Relaxed structures from a DFT study of a neutral In atom on Si's site in clean Si(001)-2×1

They can include metastable forms and reference structures, such as a clean host or a free molecule. Learned potentials proposed many of the starting structures, and made any amorphous part.

A slab (H32InSi223, net moment 1 μB), relaxed in r2SCAN+rVV10 with the first 64 atoms held:
256
Lattice="15.3748 0 0 0 15.3748 0 0 0 32.5" pbc="T T F"
H 1.133 1.922 6
H 2.711 1.922 6
H 4.977 1.922 6
H 6.554 1.922 6
H 8.82 1.922 6
H 10.398 1.922 6
H 12.664 1.922 6
H 14.242 1.922 6
H 1.133 5.766 6
H 2.711 5.766 6
H 4.977 5.766 6
H 6.554 5.766 6
H 8.82 5.766 6
H 10.398 5.766 6
H 12.664 5.766 6
H 14.242 5.766 6
H 1.133 9.609 6
H 2.711 9.609 6
H 4.977 9.609 6
H 6.554 9.609 6
H 8.82 9.609 6
H 10.398 9.609 6
H 12.664 9.609 6
H 14.242 9.609 6
H 1.133 13.453 6
H 2.711 13.453 6
H 4.977 13.453 6
H 6.554 13.453 6
H 8.82 13.453 6
H 10.398 13.453 6
H 12.664 13.453 6
H 14.242 13.453 6
Si 0 1.922 6.968
Si 3.844 1.922 6.968
Si 7.687 1.922 6.968
Si 11.531 1.922 6.968
Si 0 5.766 6.968
Si 3.844 5.766 6.968
Si 7.687 5.766 6.968
Si 11.531 5.766 6.968
Si 0 9.609 6.968
Si 3.844 9.609 6.968
Si 7.687 9.609 6.968
Si 11.531 9.609 6.968
Si 0 13.453 6.968
Si 3.844 13.453 6.968
Si 7.687 13.453 6.968
Si 11.531 13.453 6.968
Si 0 0 8.327
Si 3.844 0 8.327
Si 7.687 0 8.327
Si 11.531 0 8.327
Si 0 3.844 8.327
Si 3.844 3.844 8.327
Si 7.687 3.844 8.327
Si 11.531 3.844 8.327
Si 0 7.687 8.327
Si 3.844 7.687 8.327
Si 7.687 7.687 8.327
Si 11.531 7.687 8.327
Si 0 11.531 8.327
Si 3.844 11.531 8.327
Si 7.687 11.531 8.327
Si 11.531 11.531 8.327
Si 5.766 0 9.688
Si 9.609 0 9.681
Si 13.452 0.001 9.688
Si 1.922 3.844 9.681
Si 5.766 3.845 9.688
Si 9.609 3.844 9.68
Si 13.453 3.845 9.688
Si 1.922 7.686 9.681
Si 5.766 7.687 9.687
Si 9.609 7.687 9.68
Si 13.452 7.688 9.687
Si 1.923 11.531 9.68
Si 5.766 11.531 9.687
Si 9.609 11.531 9.68
Si 13.452 11.531 9.688
Si 1.921 15.372 9.683
Si 1.923 1.922 11.036
Si 5.767 1.923 11.049
Si 9.609 1.922 11.035
Si 13.452 1.923 11.049
Si 1.922 5.766 11.038
Si 5.767 5.767 11.049
Si 9.609 5.766 11.036
Si 13.452 5.767 11.05
Si 1.924 9.609 11.034
Si 5.768 9.609 11.047
Si 9.609 9.609 11.034
Si 13.451 9.609 11.048
Si 1.922 13.449 11.041
Si 5.767 13.453 11.049
Si 9.608 13.452 11.035
Si 13.45 13.453 11.049
Si 0.008 1.923 12.4
Si 3.838 1.924 12.4
Si 7.696 1.923 12.402
Si 11.522 1.922 12.402
Si 0.006 5.767 12.403
Si 3.838 5.769 12.402
Si 7.696 5.766 12.403
Si 11.521 5.767 12.402
Si 0.008 9.609 12.396
Si 3.839 9.609 12.398
Si 7.697 9.608 12.4
Si 11.521 9.608 12.4
Si 0.003 13.448 12.402
Si 3.841 13.453 12.404
Si 7.696 13.451 12.404
Si 11.52 13.451 12.402
Si 3.842 0.003 13.761
Si 7.706 0 13.759
Si 11.52 -0.001 13.759
Si 0.005 3.845 13.761
Si 3.831 3.846 13.759
Si 7.697 3.845 13.762
Si 11.511 3.845 13.76
Si 0.015 7.693 13.758
Si 3.839 7.692 13.761
Si 7.705 7.689 13.762
Si 11.519 7.689 13.763
Si 3.836 11.527 13.76
Si 7.697 11.527 13.762
Si 11.509 11.528 13.761
Si 15.373 11.524 13.762
Si 0.02 15.373 13.754
Si 1.93 0.007 15.14
Si 5.777 0.004 15.096
Si 9.613 0 15.147
Si 5.763 3.847 15.097
Si 9.604 3.845 15.149
Si 13.442 3.842 15.094
Si 1.919 3.853 15.139
Si 1.926 7.7 15.14
Si 5.775 7.691 15.097
Si 13.456 7.689 15.092
Si 1.917 11.54 15.129
Si 5.768 11.522 15.101
Si 13.435 11.509 15.1
Si 13.461 15.364 15.082
Si 9.611 7.688 15.152
Si 9.602 11.522 15.152
Si 5.776 1.927 16.447
Si 13.453 1.909 16.428
Si 5.768 5.771 16.445
Si 13.45 5.77 16.438
Si 13.46 13.439 16.429
Si 5.771 13.451 16.438
Si 1.927 1.932 16.506
Si 9.61 1.923 16.518
Si 1.923 5.778 16.505
Si 9.605 5.767 16.522
Si 1.915 9.629 16.501
Si 5.777 9.602 16.461
Si 9.602 9.603 16.534
Si 13.419 9.591 16.468
Si 9.61 13.449 16.512
Si 1.932 13.457 16.502
Si 3.885 1.944 17.831
Si 11.576 1.898 17.83
Si 15.336 1.926 17.819
Si 3.879 5.794 17.831
Si 7.647 5.769 17.85
Si 11.569 5.765 17.838
Si 15.338 5.776 17.824
Si 3.872 9.643 17.825
Si 15.328 9.626 17.822
Si 7.65 13.448 17.836
Si 11.579 13.426 17.819
Si 3.888 13.468 17.832
Si 15.348 13.45 17.818
Si 7.657 1.933 17.853
Si 7.658 9.591 17.878
Si 11.534 9.563 17.893
Si 3.884 0.02 19.183
Si 15.312 -0.001 19.166
Si 11.644 3.832 19.164
Si 15.348 3.849 19.175
Si 3.934 3.873 19.183
Si 7.67 3.858 19.22
Si 3.851 7.731 19.175
Si 15.279 7.707 19.167
Si 7.657 11.533 19.211
Si 11.609 11.52 19.202
Si 15.347 11.541 19.191
Si 3.936 11.556 19.201
Si 11.576 15.337 19.179
Si 7.611 15.37 19.192
Si 11.49 7.625 19.281
Si 7.602 7.66 19.253
Si 1.9 0.013 20.42
Si 9.694 3.783 20.41
Si 1.953 3.853 20.414
Si 1.867 7.716 20.414
Si 1.959 11.542 20.432
Si 9.64 11.471 20.449
Si 9.593 15.274 20.416
Si 9.511 7.501 20.609
Si 13.422 7.706 20.65
Si 13.448 15.361 20.63
Si 5.737 0.035 20.659
Si 5.789 3.897 20.671
Si 13.496 3.86 20.654
Si 5.687 7.742 20.659
Si 13.489 11.545 20.663
Si 5.804 11.567 20.69
Si 9.632 1.839 21.678
Si 1.854 5.784 21.721
Si 1.94 1.935 21.755
Si 9.611 9.535 21.771
Si 1.924 9.623 21.772
Si 9.61 13.384 21.815
Si 1.929 13.469 21.754
Si 13.513 1.911 22.009
Si 5.773 1.969 22.046
Si 9.626 5.487 21.996
Si 5.63 5.839 22.038
Si 13.502 5.799 22.049
Si 13.459 9.624 22.054
Si 5.78 9.65 22.098
Si 5.773 13.508 22.08
Si 13.467 13.47 22.066
Si 11.481 1.942 23.198
Si 7.855 1.995 23.178
Si 3.63 5.697 23.246
Si 0.131 1.818 23.297
Si 3.751 2.068 23.308
Si 0.11 5.897 23.308
Si 0.104 9.519 23.312
Si 3.738 9.75 23.33
Si 7.851 9.727 23.307
Si 11.434 9.735 23.286
Si 3.733 13.388 23.304
Si 11.45 13.352 23.336
Si 0.124 13.577 23.301
Si 11.548 5.783 23.356
Si 7.768 13.757 23.378
Si 8.586 4.101 23.935
In 7.373 6.298 23.885
Si 2.854 0.044 24.039
Si 0.986 3.859 24.029
Si 2.813 7.732 24.041
Si 0.993 11.546 24.045
Si 8.726 11.769 23.989
Si 10.526 15.371 24.029
Si 10.532 7.769 24.106
Si 10.849 3.837 24.425
Si 8.317 0.236 24.745
Si 3.203 3.892 24.742
Si 0.634 0.015 24.768
Si 0.599 7.71 24.777
Si 10.929 11.543 24.786
Si 3.212 11.573 24.765
Si 8.474 8.24 25.088

A slab (H32InSi223, net moment 1 μB), relaxed in r2SCAN+rVV10 with the first 64 atoms held:
256
Lattice="15.3748 0 0 0 15.3748 0 0 0 32.5" pbc="T T F"
H 1.133 1.922 6
H 2.711 1.922 6
H 4.977 1.922 6
H 6.554 1.922 6
H 8.82 1.922 6
H 10.398 1.922 6
H 12.664 1.922 6
H 14.242 1.922 6
H 1.133 5.766 6
H 2.711 5.766 6
H 4.977 5.766 6
H 6.554 5.766 6
H 8.82 5.766 6
H 10.398 5.766 6
H 12.664 5.766 6
H 14.242 5.766 6
H 1.133 9.609 6
H 2.711 9.609 6
H 4.977 9.609 6
H 6.554 9.609 6
H 8.82 9.609 6
H 10.398 9.609 6
H 12.664 9.609 6
H 14.242 9.609 6
H 1.133 13.453 6
H 2.711 13.453 6
H 4.977 13.453 6
H 6.554 13.453 6
H 8.82 13.453 6
H 10.398 13.453 6
H 12.664 13.453 6
H 14.242 13.453 6
Si 0 1.922 6.968
Si 3.844 1.922 6.968
Si 7.687 1.922 6.968
Si 11.531 1.922 6.968
Si 0 5.766 6.968
Si 3.844 5.766 6.968
Si 7.687 5.766 6.968
Si 11.531 5.766 6.968
Si 0 9.609 6.968
Si 3.844 9.609 6.968
Si 7.687 9.609 6.968
Si 11.531 9.609 6.968
Si 0 13.453 6.968
Si 3.844 13.453 6.968
Si 7.687 13.453 6.968
Si 11.531 13.453 6.968
Si 0 0 8.327
Si 3.844 0 8.327
Si 7.687 0 8.327
Si 11.531 0 8.327
Si 0 3.844 8.327
Si 3.844 3.844 8.327
Si 7.687 3.844 8.327
Si 11.531 3.844 8.327
Si 0 7.687 8.327
Si 3.844 7.687 8.327
Si 7.687 7.687 8.327
Si 11.531 7.687 8.327
Si 0 11.531 8.327
Si 3.844 11.531 8.327
Si 7.687 11.531 8.327
Si 11.531 11.531 8.327
Si 1.922 0 9.682
Si 5.766 0.001 9.687
Si 9.61 0 9.681
Si 13.453 0.002 9.686
Si 1.922 3.844 9.681
Si 5.766 3.844 9.688
Si 9.609 3.844 9.681
Si 13.453 3.844 9.688
Si 1.922 7.687 9.682
Si 5.766 7.687 9.687
Si 9.609 7.687 9.681
Si 13.453 7.687 9.688
Si 1.922 11.531 9.682
Si 5.766 11.531 9.687
Si 9.609 11.531 9.681
Si 13.453 11.529 9.686
Si 1.922 1.922 11.037
Si 5.766 1.923 11.048
Si 9.609 1.922 11.037
Si 1.922 5.766 11.038
Si 5.766 5.766 11.05
Si 9.609 5.766 11.037
Si 13.453 5.766 11.05
Si 1.922 9.609 11.038
Si 5.766 9.608 11.048
Si 9.609 9.609 11.036
Si 13.452 9.608 11.049
Si 1.921 13.453 11.039
Si 5.766 13.453 11.047
Si 9.609 13.453 11.037
Si 13.452 13.453 11.041
Si 13.452 1.923 11.05
Si 0.007 1.923 12.402
Si 3.838 1.924 12.402
Si 7.695 1.923 12.401
Si 11.523 1.924 12.403
Si 0.007 5.766 12.402
Si 3.837 5.766 12.403
Si 7.695 5.766 12.403
Si 11.523 5.766 12.402
Si 0.007 9.607 12.402
Si 3.839 9.608 12.402
Si 7.695 9.607 12.401
Si 11.522 9.608 12.402
Si 0.001 13.453 12.397
Si 3.839 13.453 12.401
Si 7.694 13.453 12.401
Si 11.528 13.453 12.397
Si 3.831 0.001 13.759
Si 7.694 0 13.759
Si 11.518 -0.001 13.757
Si 0.016 3.845 13.762
Si 3.838 3.845 13.763
Si 7.702 3.844 13.762
Si 11.522 3.846 13.764
Si 0.008 7.686 13.764
Si 3.831 7.688 13.762
Si 7.695 7.687 13.763
Si 11.514 7.687 13.762
Si 0.009 11.532 13.756
Si 3.841 11.531 13.76
Si 7.701 11.53 13.759
Si 11.526 11.533 13.757
Si 0.003 15.372 13.757
Si 5.762 0.002 15.098
Si 13.446 0.006 15.097
Si 1.928 3.845 15.145
Si 5.772 3.845 15.1
Si 9.611 3.846 15.148
Si 13.458 3.846 15.097
Si 1.92 7.686 15.146
Si 5.762 7.687 15.1
Si 9.604 7.687 15.147
Si 13.446 7.687 15.097
Si 1.924 11.534 15.13
Si 5.774 11.528 15.101
Si 9.616 11.537 15.135
Si 13.455 11.524 15.099
Si 1.914 15.369 15.133
Si 9.607 15.372 15.137
Si 5.765 1.923 16.449
Si 13.454 5.767 16.448
Si 5.768 13.454 16.447
Si 13.451 13.453 16.437
Si 1.915 1.912 16.498
Si 9.613 1.915 16.505
Si 13.451 1.929 16.453
Si 1.931 5.765 16.52
Si 5.767 5.766 16.451
Si 9.601 5.767 16.523
Si 1.918 9.619 16.499
Si 5.766 9.606 16.454
Si 9.615 9.62 16.503
Si 13.453 9.601 16.457
Si 1.931 13.449 16.504
Si 9.6 13.454 16.511
Si 3.862 1.912 17.823
Si 7.664 1.92 17.831
Si 11.56 1.931 17.844
Si 15.343 1.927 17.839
Si 11.564 5.766 17.839
Si 15.343 5.768 17.837
Si 3.863 9.615 17.828
Si 7.67 9.62 17.832
Si 11.559 9.603 17.846
Si 15.349 9.602 17.842
Si 3.884 13.447 17.841
Si 15.345 13.445 17.817
Si 11.559 13.455 17.825
Si 3.887 5.765 17.852
Si 7.646 5.771 17.857
Si 7.648 13.457 17.852
Si 7.643 0.012 19.212
Si 11.604 0 19.187
Si 3.865 3.82 19.184
Si 7.604 3.829 19.196
Si 11.548 3.855 19.213
Si 15.308 3.853 19.2
Si 3.918 7.707 19.189
Si 7.659 7.71 19.2
Si 11.601 7.676 19.211
Si 15.372 7.68 19.208
Si 3.884 11.527 19.205
Si 7.597 11.532 19.21
Si 11.56 11.539 19.188
Si 15.308 11.533 19.184
Si 3.921 15.371 19.194
Si 15.353 15.362 19.171
Si 9.636 0.009 20.445
Si 1.899 11.519 20.439
Si 9.579 11.541 20.434
Si 1.947 15.359 20.431
Si 1.899 3.857 20.46
Si 9.563 3.88 20.472
Si 1.972 7.65 20.48
Si 9.633 7.68 20.474
Si 5.726 3.758 20.616
Si 5.79 7.797 20.615
Si 13.43 11.542 20.64
Si 13.492 15.35 20.627
Si 13.427 3.846 20.657
Si 13.494 7.693 20.65
Si 5.732 11.54 20.703
Si 5.78 15.357 20.688
Si 1.907 1.91 21.746
Si 9.624 1.949 21.782
Si 1.927 9.597 21.772
Si 9.62 9.623 21.77
Si 1.922 13.442 21.771
Si 9.608 13.462 21.775
Si 1.902 5.742 21.869
Si 9.611 5.768 21.878
Si 13.486 1.889 22.008
Si 13.47 9.628 22.029
Si 5.71 1.906 22.061
Si 13.479 5.776 22.054
Si 5.758 9.626 22.097
Si 13.468 13.449 22.055
Si 5.751 13.455 22.089
In 5.686 5.779 22.172
Si 11.494 1.776 23.267
Si 3.672 1.886 23.314
Si 7.76 1.942 23.291
Si 0.096 1.997 23.282
Si 11.506 5.922 23.324
Si 3.708 9.519 23.349
Si 11.464 9.538 23.285
Si 0.101 9.706 23.28
Si 7.824 9.683 23.323
Si 0.109 13.322 23.316
Si 7.788 13.316 23.326
Si 3.723 13.593 23.335
Si 11.44 13.556 23.296
Si 0.059 5.628 23.354
Si 7.838 5.748 23.515
Si 3.582 5.934 23.576
Si 10.552 11.54 24.047
Si 2.83 11.562 24.047
Si 8.708 15.323 24.043
Si 0.981 15.355 24.043
Si 10.839 3.831 24.081
Si 2.71 3.884 24.145
Si 0.902 7.682 24.102
Si 8.824 7.726 24.156
Si 8.574 3.787 24.505
Si 10.933 15.369 24.748
Si 3.193 0.047 24.769
Si 0.475 3.78 24.804
Si 11.062 7.75 24.787
Si 0.609 11.507 24.768
Si 8.335 11.508 24.775
Si 3.068 7.801 24.915

A slab (H32InSi223, net moment 1 μB), relaxed in r2SCAN+rVV10 with the first 64 atoms held:
256
Lattice="15.3748 0 0 0 15.3748 0 0 0 32.5" pbc="T T F"
H 1.133 1.922 6
H 2.711 1.922 6
H 4.977 1.922 6
H 6.554 1.922 6
H 8.82 1.922 6
H 10.398 1.922 6
H 12.664 1.922 6
H 14.242 1.922 6
H 1.133 5.766 6
H 2.711 5.766 6
H 4.977 5.766 6
H 6.554 5.766 6
H 8.82 5.766 6
H 10.398 5.766 6
H 12.664 5.766 6
H 14.242 5.766 6
H 1.133 9.609 6
H 2.711 9.609 6
H 4.977 9.609 6
H 6.554 9.609 6
H 8.82 9.609 6
H 10.398 9.609 6
H 12.664 9.609 6
H 14.242 9.609 6
H 1.133 13.453 6
H 2.711 13.453 6
H 4.977 13.453 6
H 6.554 13.453 6
H 8.82 13.453 6
H 10.398 13.453 6
H 12.664 13.453 6
H 14.242 13.453 6
Si 0 1.922 6.968
Si 3.844 1.922 6.968
Si 7.687 1.922 6.968
Si 11.531 1.922 6.968
Si 0 5.766 6.968
Si 3.844 5.766 6.968
Si 7.687 5.766 6.968
Si 11.531 5.766 6.968
Si 0 9.609 6.968
Si 3.844 9.609 6.968
Si 7.687 9.609 6.968
Si 11.531 9.609 6.968
Si 0 13.453 6.968
Si 3.844 13.453 6.968
Si 7.687 13.453 6.968
Si 11.531 13.453 6.968
Si 0 0 8.327
Si 3.844 0 8.327
Si 7.687 0 8.327
Si 11.531 0 8.327
Si 0 3.844 8.327
Si 3.844 3.844 8.327
Si 7.687 3.844 8.327
Si 11.531 3.844 8.327
Si 0 7.687 8.327
Si 3.844 7.687 8.327
Si 7.687 7.687 8.327
Si 11.531 7.687 8.327
Si 0 11.531 8.327
Si 3.844 11.531 8.327
Si 7.687 11.531 8.327
Si 11.531 11.531 8.327
Si 1.921 0 9.681
Si 5.765 0.001 9.687
Si 9.609 0 9.682
Si 13.453 0.002 9.686
Si 1.922 3.844 9.681
Si 5.766 3.844 9.688
Si 9.609 3.844 9.682
Si 13.453 3.844 9.688
Si 1.922 7.687 9.681
Si 5.765 7.687 9.687
Si 9.609 7.687 9.682
Si 13.453 7.687 9.688
Si 1.922 11.531 9.681
Si 5.766 11.531 9.687
Si 9.61 11.531 9.682
Si 13.453 11.529 9.686
Si 1.922 1.922 11.036
Si 5.765 1.923 11.049
Si 9.609 1.922 11.037
Si 1.922 5.766 11.037
Si 5.765 5.766 11.05
Si 9.609 5.766 11.038
Si 13.453 5.766 11.05
Si 1.922 9.609 11.036
Si 5.765 9.608 11.048
Si 9.609 9.609 11.038
Si 13.454 9.608 11.049
Si 1.922 13.453 11.037
Si 5.765 13.453 11.047
Si 9.609 13.453 11.038
Si 13.454 13.453 11.041
Si 13.453 1.923 11.05
Si 0.008 1.924 12.403
Si 3.836 1.923 12.401
Si 7.693 1.923 12.402
Si 11.523 1.923 12.402
Si 0.008 5.765 12.403
Si 3.836 5.766 12.403
Si 7.694 5.765 12.403
Si 11.525 5.766 12.402
Si 0.009 9.608 12.401
Si 3.836 9.608 12.401
Si 7.693 9.608 12.402
Si 11.525 9.608 12.402
Si 0.003 13.453 12.397
Si 3.837 13.454 12.401
Si 7.692 13.452 12.401
Si 11.53 13.453 12.397
Si 3.837 0.001 13.759
Si 7.7 0 13.759
Si 0.009 3.845 13.764
Si 3.829 3.844 13.762
Si 7.693 3.844 13.763
Si 11.515 3.845 13.762
Si 0.017 7.687 13.762
Si 3.837 7.688 13.763
Si 7.701 7.687 13.762
Si 11.523 7.687 13.764
Si 0.005 11.532 13.757
Si 3.83 11.531 13.758
Si 7.69 11.53 13.76
Si 11.522 11.533 13.756
Si 0.013 15.373 13.757
Si 11.528 15.373 13.757
Si 5.769 0.002 15.098
Si 13.46 0.006 15.098
Si 1.92 3.846 15.148
Si 5.759 3.845 15.1
Si 9.603 3.845 15.145
Si 13.448 3.846 15.097
Si 1.928 7.688 15.147
Si 5.769 7.687 15.1
Si 9.612 7.686 15.146
Si 13.46 7.687 15.098
Si 1.915 11.537 15.135
Si 5.757 11.528 15.101
Si 9.607 11.534 15.13
Si 13.451 11.524 15.099
Si 1.924 15.372 15.137
Si 9.617 15.368 15.133
Si 5.766 1.924 16.45
Si 13.453 5.766 16.448
Si 5.763 13.454 16.447
Si 13.455 13.452 16.437
Si 1.918 1.915 16.505
Si 9.617 1.912 16.498
Si 13.455 1.929 16.453
Si 1.93 5.767 16.522
Si 5.764 5.766 16.451
Si 9.6 5.765 16.519
Si 1.916 9.62 16.503
Si 5.765 9.606 16.453
Si 9.614 9.619 16.499
Si 13.453 9.601 16.457
Si 9.601 13.449 16.504
Si 1.932 13.454 16.511
Si 3.867 1.921 17.832
Si 7.669 1.913 17.824
Si 11.563 1.926 17.839
Si 15.346 1.932 17.845
Si 11.563 5.767 17.836
Si 15.343 5.766 17.839
Si 3.862 9.62 17.831
Si 7.668 9.616 17.827
Si 11.557 9.601 17.841
Si 15.347 9.604 17.846
Si 7.647 13.447 17.841
Si 11.562 13.444 17.817
Si 15.347 13.455 17.825
Si 3.885 5.771 17.856
Si 7.644 5.766 17.851
Si 3.883 13.456 17.852
Si 3.888 0.011 19.212
Si 15.302 0 19.187
Si 3.926 3.83 19.196
Si 7.666 3.821 19.185
Si 11.598 3.853 19.201
Si 15.359 3.855 19.215
Si 3.871 7.71 19.199
Si 7.612 7.708 19.188
Si 11.534 7.679 19.208
Si 15.305 7.676 19.21
Si 3.934 11.532 19.209
Si 7.648 11.527 19.205
Si 11.598 11.532 19.184
Si 15.346 11.539 19.189
Si 7.61 15.371 19.194
Si 11.553 15.361 19.171
Si 1.894 0.01 20.444
Si 1.953 11.541 20.435
Si 9.632 11.52 20.439
Si 9.584 15.358 20.431
Si 1.968 3.881 20.475
Si 9.633 3.857 20.461
Si 9.559 7.649 20.478
Si 1.898 7.68 20.473
Si 5.805 3.759 20.616
Si 13.412 7.692 20.649
Si 5.74 7.797 20.614
Si 13.477 11.542 20.64
Si 13.414 15.349 20.627
Si 13.48 3.847 20.658
Si 5.799 11.541 20.703
Si 5.751 15.358 20.688
Si 9.624 1.91 21.745
Si 1.907 1.947 21.782
Si 1.91 9.622 21.771
Si 9.604 9.596 21.769
Si 9.609 13.442 21.774
Si 1.924 13.462 21.774
Si 9.629 5.742 21.87
Si 1.921 5.77 21.88
Si 13.421 1.888 22.008
Si 13.436 9.627 22.029
Si 5.821 1.906 22.061
Si 13.429 5.777 22.054
Si 5.773 9.626 22.097
Si 13.438 13.449 22.056
Si 5.78 13.456 22.089
In 5.847 5.78 22.173
Si 0.038 1.774 23.267
Si 3.772 1.944 23.292
Si 7.86 1.888 23.312
Si 11.435 1.993 23.28
Si 0.026 5.925 23.325
Si 0.067 9.536 23.286
Si 7.823 9.52 23.346
Si 3.707 9.685 23.324
Si 11.429 9.702 23.276
Si 3.744 13.321 23.327
Si 11.423 13.32 23.319
Si 0.092 13.555 23.297
Si 7.807 13.595 23.338
Si 11.474 5.625 23.355
Si 3.693 5.753 23.517
Si 7.949 5.937 23.579
Si 0.979 11.538 24.046
Si 8.702 11.563 24.046
Si 2.821 15.326 24.044
Si 10.55 15.352 24.045
Si 0.687 3.832 24.08
Si 8.823 3.886 24.143
Si 10.627 7.678 24.1
Si 2.704 7.73 24.159
Si 2.951 3.79 24.496
Si 8.337 0.049 24.77
Si 11.057 3.777 24.804
Si 0.466 7.751 24.794
Si 3.197 11.511 24.775
Si 10.922 11.501 24.766
Si 0.595 15.368 24.75
Si 8.463 7.805 24.917
